Relaxed structures from a DFT study of H2O adsorbed on Al/Ni-terminated NiAl(110)

They can include metastable forms and reference structures, such as a clean host or a free molecule. Learned potentials proposed many of the starting structures, and made any amorphous part.

A slab (Al32H2Ni32O), relaxed in rev-vdW-DF2 with the first 32 atoms held:
67
Lattice="9.9787 0 0 -3.3262 9.408 0 0 0 22.5" pbc="T T F"
Ni 0 0 6
Al 2.495 0 6
Ni 4.989 0 6
Al 7.484 0 6
Al -0.832 2.352 6
Ni 1.663 2.352 6
Al 4.158 2.352 6
Ni 6.652 2.352 6
Ni -1.663 4.704 6
Al 0.832 4.704 6
Ni 3.326 4.704 6
Al 5.821 4.704 6
Al -2.495 7.056 6
Ni 0 7.056 6
Al 2.495 7.056 6
Ni 4.989 7.056 6
Al 0.832 1.176 8.037
Ni 3.326 1.176 8.037
Al 5.821 1.176 8.037
Ni 8.316 1.176 8.037
Ni 0 3.528 8.037
Al 2.495 3.528 8.037
Ni 4.989 3.528 8.037
Al 7.484 3.528 8.037
Al -0.832 5.88 8.037
Ni 1.663 5.88 8.037
Al 4.158 5.88 8.037
Ni 6.653 5.88 8.037
Ni -1.663 8.232 8.037
Al 0.832 8.232 8.037
Ni 3.326 8.232 8.037
Al 5.821 8.232 8.037
Ni 0.002 0.004 10.024
Ni 4.989 0.001 10.025
Ni 1.663 2.352 10.025
Ni 6.653 2.35 10.027
Ni -1.663 4.705 10.025
Ni -0.002 7.056 10.027
Al 2.496 0 10.058
Al 7.487 0.002 10.051
Al -0.833 2.354 10.058
Al 4.155 2.35 10.052
Al 0.83 4.701 10.052
Ni 3.332 4.714 10.051
Al 5.822 4.702 10.059
Ni 4.979 7.042 10.054
Al -2.495 7.06 10.051
Al 2.492 7.057 10.059
Ni 3.327 1.174 11.979
Ni 8.315 1.182 11.981
Ni -0.003 3.529 11.979
Ni 4.989 3.518 11.967
Ni 1.653 5.876 11.966
Ni 6.658 5.883 11.968
Ni -1.658 8.234 11.981
Ni 3.327 8.241 11.966
Al 5.828 8.243 12.128
Al 0.833 1.178 12.155
Al 5.821 1.174 12.156
Al 2.489 3.521 12.151
Al 7.478 3.534 12.161
Al -0.834 5.88 12.156
Al 0.839 8.229 12.161
Al 4.149 5.868 12.285
O 4.19 5.959 14.357
H 5.131 5.945 14.639
H 3.821 6.831 14.617

A slab (Al32H2Ni32O), relaxed in rev-vdW-DF2 with the first 32 atoms held:
67
Lattice="9.9787 0 0 -3.3262 9.408 0 0 0 22.5" pbc="T T F"
Ni 0 0 6
Al 2.495 0 6
Ni 4.989 0 6
Al 7.484 0 6
Al -0.832 2.352 6
Ni 1.663 2.352 6
Al 4.158 2.352 6
Ni 6.652 2.352 6
Ni -1.663 4.704 6
Al 0.832 4.704 6
Ni 3.326 4.704 6
Al 5.821 4.704 6
Al -2.495 7.056 6
Ni 0 7.056 6
Al 2.495 7.056 6
Ni 4.989 7.056 6
Al 0.832 1.176 8.037
Ni 3.326 1.176 8.037
Al 5.821 1.176 8.037
Ni 8.316 1.176 8.037
Ni 0 3.528 8.037
Al 2.495 3.528 8.037
Ni 4.989 3.528 8.037
Al 7.484 3.528 8.037
Al -0.832 5.88 8.037
Ni 1.663 5.88 8.037
Al 4.158 5.88 8.037
Ni 6.653 5.88 8.037
Ni -1.663 8.232 8.037
Al 0.832 8.232 8.037
Ni 3.326 8.232 8.037
Al 5.821 8.232 8.037
Ni 4.99 0 10.027
Ni 6.651 2.349 10.024
Ni -1.661 4.707 10.024
Al 0.838 4.709 10.047
Ni 3.328 4.705 10.026
Ni 0 7.055 10.027
Ni 4.989 7.054 10.026
Al 4.155 9.4 10.047
Ni 0.006 0.013 10.052
Al 2.496 -0.001 10.059
Ni 1.653 2.342 10.052
Al -0.832 2.353 10.066
Al 4.157 2.355 10.053
Al 5.824 4.702 10.055
Al 2.494 7.057 10.059
Al 7.481 7.056 10.052
Ni 3.33 1.179 11.97
Ni 8.296 1.155 11.963
Ni 4.997 3.53 11.977
Ni 0.014 3.554 11.963
Ni 1.662 5.884 11.982
Ni 6.654 5.873 11.977
Ni -1.665 8.227 11.969
Ni 3.322 8.231 11.982
Al 2.506 3.537 12.141
Al 5.817 8.22 12.143
Al 5.819 1.177 12.158
Al 7.496 3.52 12.153
Al -0.833 5.882 12.158
Al 4.159 5.88 12.156
Al 0.827 8.236 12.162
Al 0.843 1.167 12.291
O 0.58 1.35 14.359
H -0.369 1.113 14.485
H 0.618 2.321 14.52

A slab (Al32H2Ni32O), relaxed in rev-vdW-DF2 with the first 32 atoms held:
67
Lattice="9.9787 0 0 -3.3262 9.408 0 0 0 22.5" pbc="T T F"
Ni 0 0 6
Al 2.495 0 6
Ni 4.989 0 6
Al 7.484 0 6
Al -0.832 2.352 6
Ni 1.663 2.352 6
Al 4.158 2.352 6
Ni 6.652 2.352 6
Ni -1.663 4.704 6
Al 0.832 4.704 6
Ni 3.326 4.704 6
Al 5.821 4.704 6
Al -2.495 7.056 6
Ni 0 7.056 6
Al 2.495 7.056 6
Ni 4.989 7.056 6
Al 0.832 1.176 8.037
Ni 3.326 1.176 8.037
Al 5.821 1.176 8.037
Ni 8.316 1.176 8.037
Ni 0 3.528 8.037
Al 2.495 3.528 8.037
Ni 4.989 3.528 8.037
Al 7.484 3.528 8.037
Al -0.832 5.88 8.037
Ni 1.663 5.88 8.037
Al 4.158 5.88 8.037
Ni 6.653 5.88 8.037
Ni -1.663 8.232 8.037
Al 0.832 8.232 8.037
Ni 3.326 8.232 8.037
Al 5.821 8.232 8.037
Ni 0.001 0 10.03
Ni 4.994 0.002 10.021
Ni 1.66 2.353 10.022
Ni 6.652 2.352 10.03
Ni 3.327 4.703 10.033
Ni 8.315 4.699 10.021
Ni 0.001 7.056 10.045
Ni 4.987 7.059 10.023
Al 2.495 0.002 10.055
Al 7.485 0.001 10.056
Al 4.158 2.352 10.056
Al 9.146 2.351 10.057
Al 0.839 4.716 10.078
Al 5.821 4.704 10.056
Al 2.486 7.045 10.079
Al 7.482 7.056 10.055
Ni 3.325 1.18 11.979
Ni 8.315 1.176 11.984
Ni -0.007 3.522 11.981
Ni 4.986 3.531 11.984
Ni 6.647 5.88 11.979
Ni -1.663 8.233 11.98
Ni 3.33 8.242 11.98
Al 2.493 3.512 12.132
Al -0.862 5.874 12.137
Ni 1.652 5.888 12.057
Al 4.17 5.887 12.134
Al 0.829 8.261 12.142
Al 0.832 1.176 12.16
Al 5.819 1.179 12.16
Al 7.481 3.529 12.16
Al 5.821 8.232 12.159
O 1.386 6.012 14.601
H 1.331 5.058 14.798
H 2.278 6.286 14.884
